Relaxed crystal structures

NdOsSi3 (I4mm), relaxed in r2SCAN:
{"group": "I4mm", "cell": {"a": 4.241, "c": 9.945}, "sites": [["Nd", "2a", 0, 0, 0], ["Os", "2a", 0, 0, 0.3423], ["Si", "2a", 0, 0, 0.5774], ["Si", "4b", 0, 0.5, 0.2364]]}

WOsSi3 (I4mm), relaxed in r2SCAN:
{"group": "I4mm", "cell": {"a": 3.11, "c": 13.706}, "sites": [["W", "2a", 0, 0, 0.6054], ["Os", "2a", 0, 0, 0.3833], ["Si", "2a", 0, 0, 0.003], ["Si", "2a", 0, 0, 0.1956], ["Si", "2a", 0, 0, 0.7953]]}

W2Si3 (I4/mmm), relaxed in r2SCAN:
{"group": "I4/mmm", "cell": {"a": 3.158, "c": 13.687}, "sites": [["W", "4e", 0, 0, 0.3946], ["Si", "2a", 0, 0, 0], ["Si", "4e", 0, 0, 0.2003]]}

W3Si4 (I4/mmm), relaxed in r2SCAN:
{"group": "I4/mmm", "cell": {"a": 3.183, "c": 18.975}, "sites": [["W", "2a", 0, 0, 0], ["W", "4e", 0, 0, 0.2949], ["Si", "4e", 0, 0, 0.4313], ["Si", "4e", 0, 0, 0.1406]]}

WMoSi3 (P4/nmm), relaxed in r2SCAN:
{"group": "P4/nmm", "origin": 2, "cell": {"a": 3.186, "c": 13.404}, "sites": [["W", "2c", 0.25, 0.25, 0.0634], ["Si", "2c", 0.25, 0.25, 0.8448], ["Si", "2c", 0.25, 0.25, 0.2572], ["Mo", "2c", 0.25, 0.25, 0.6461], ["Si", "2c", 0.25, 0.25, 0.4499]]}

MoReSi3 (P4/nmm), relaxed in r2SCAN:
{"group": "P4/nmm", "origin": 2, "cell": {"a": 3.155, "c": 13.395}, "sites": [["Re", "2c", 0.25, 0.25, 0.0693], ["Si", "2c", 0.25, 0.25, 0.8461], ["Si", "2c", 0.25, 0.25, 0.2568], ["Mo", "2c", 0.25, 0.25, 0.6472], ["Si", "2c", 0.25, 0.25, 0.4503]]}

TaReSi3 (P4/nmm), relaxed in r2SCAN:
{"group": "P4/nmm", "origin": 2, "cell": {"a": 3.196, "c": 13.622}, "sites": [["Re", "2c", 0.25, 0.25, 0.0644], ["Si", "2c", 0.25, 0.25, 0.8496], ["Si", "2c", 0.25, 0.25, 0.2499], ["Ta", "2c", 0.25, 0.25, 0.651], ["Si", "2c", 0.25, 0.25, 0.452]]}

WReSi3 (P4/nmm), relaxed in r2SCAN:
{"group": "P4/nmm", "origin": 2, "cell": {"a": 3.171, "c": 13.36}, "sites": [["W", "2c", 0.25, 0.25, 0.0682], ["Si", "2c", 0.25, 0.25, 0.8469], ["Si", "2c", 0.25, 0.25, 0.2558], ["Re", "2c", 0.25, 0.25, 0.6417], ["Si", "2c", 0.25, 0.25, 0.4511]]}

PaRhSi3 (I4mm), relaxed in r2SCAN:
{"group": "I4mm", "cell": {"a": 4.175, "c": 9.587}, "sites": [["Pa", "2a", 0, 0, 0], ["Rh", "2a", 0, 0, 0.3423], ["Si", "2a", 0, 0, 0.5859], ["Si", "4b", 0, 0.5, 0.232]]}

TmRhSi3 (Cmmm), relaxed in r2SCAN:
{"group": "Cmmm", "cell": {"a": 3.989, "b": 21.599, "c": 4.005}, "sites": [["Tm", "4j", 0, 0.1704, 0.5], ["Rh", "4i", 0, 0.389, 0], ["Si", "4i", 0, 0.2812, 0], ["Si", "4i", 0, 0.054, 0], ["Si", "4j", 0, 0.4461, 0.5]]}

TmRhSi3 (P4/nmm), relaxed in r2SCAN:
{"group": "P4/nmm", "origin": 2, "cell": {"a": 4.177, "c": 9.47}, "sites": [["Tm", "2c", 0.25, 0.25, 0.2579], ["Rh", "2c", 0.25, 0.25, 0.6252], ["Si", "2c", 0.25, 0.25, 0.8642], ["Si", "2a", 0.75, 0.25, 0], ["Si", "2b", 0.75, 0.25, 0.5]]}
